Relaxed surfaces of Cu2CdSnTe4 (I-42m)

Miller indices refer to the conventional cell with roughly a = 6.3 Å, c = 12.5 Å. A slab's termination, or an adsorbate's site, needn't be the most stable one. Unless it was free, the lattice is the bulk crystal's, which may come from another functional.

A (102) slab (5 Cd, 10 Cu, 5 Sn and 20 Te atoms), relaxed in r2SCAN+rVV10:
40
Lattice="6.2268 0 0 0 17.493 0 0 0 23.4444" pbc="T T F"
Te 1.776 2.443 7.044
Te 1.458 6.427 7.144
Te 1.611 11.12 7.238
Te 1.521 15.208 7.238
Cd 0.469 0.247 7.933
Sn 0.377 8.813 7.937
Cu 0.4 4.309 7.96
Cu 0.333 13.129 8.029
Cu 2.795 2.124 9.354
Te 4.57 4.059 9.392
Te 4.514 12.852 9.425
Cd 3.034 6.397 9.527
Cu 2.853 10.846 9.474
Sn 3.078 15.248 9.52
Te 4.486 0.164 9.67
Te 4.525 8.864 9.726
Te 1.455 2.011 11.568
Te 1.449 10.689 11.63
Sn 6.096 4.313 11.722
Cd 6.15 13.06 11.722
Cu 6.091 17.477 11.666
Cu 6.091 8.643 11.778
Te 1.449 15.431 11.814
Te 1.455 6.616 11.876
Te 4.525 17.256 13.719
Te 4.486 8.463 13.774
Cd 3.034 2.23 13.918
Sn 3.078 10.872 13.924
Te 4.514 13.268 14.02
Cu 2.853 15.274 13.971
Te 4.57 4.568 14.052
Cu 2.795 6.503 14.09
Cu 0.333 12.991 15.416
Cu 0.4 4.318 15.485
Cd 0.469 8.38 15.511
Sn 0.377 17.307 15.508
Te 1.521 10.912 16.206
Te 1.611 15 16.206
Te 1.458 2.2 16.301
Te 1.776 6.183 16.401

A (001) slab (4 Cd, 8 Cu, 4 Sn and 16 Te atoms), relaxed in r2SCAN+rVV10 with the first 10 atoms held:
32
Lattice="6.2268 0 0 0 6.2268 0 0 0 38.9492" pbc="T T F"
Cd 0 0 16.403
Sn 3.113 3.113 16.403
Te 4.659 1.568 18.152
Te 1.568 4.659 18.152
Cu 3.113 0 19.475
Cu 0 3.113 19.475
Te 1.545 1.545 20.798
Te 4.682 4.682 20.798
Sn 0 0 22.546
Cd 3.113 3.113 22.546
Te 1.662 1.362 8.491
Cu 0 3.113 8.493
Te 4.565 4.865 8.491
Cd 3.113 3.113 10.206
Sn 0 0 10.279
Te 4.682 1.563 12.007
Te 1.545 4.664 12.007
Cu 3.113 0 13.315
Cu 0 3.113 13.346
Te 1.573 1.566 14.66
Te 4.653 4.661 14.66
Te 4.687 1.548 24.289
Te 1.54 4.679 24.289
Cu 3.113 0 25.603
Cu 0 3.113 25.634
Te 1.569 1.55 26.942
Te 4.658 4.677 26.942
Cd 0 0 28.743
Sn 3.113 3.113 28.67
Cu 3.113 0 30.457
Te 4.775 1.751 30.458
Te 1.451 4.475 30.458
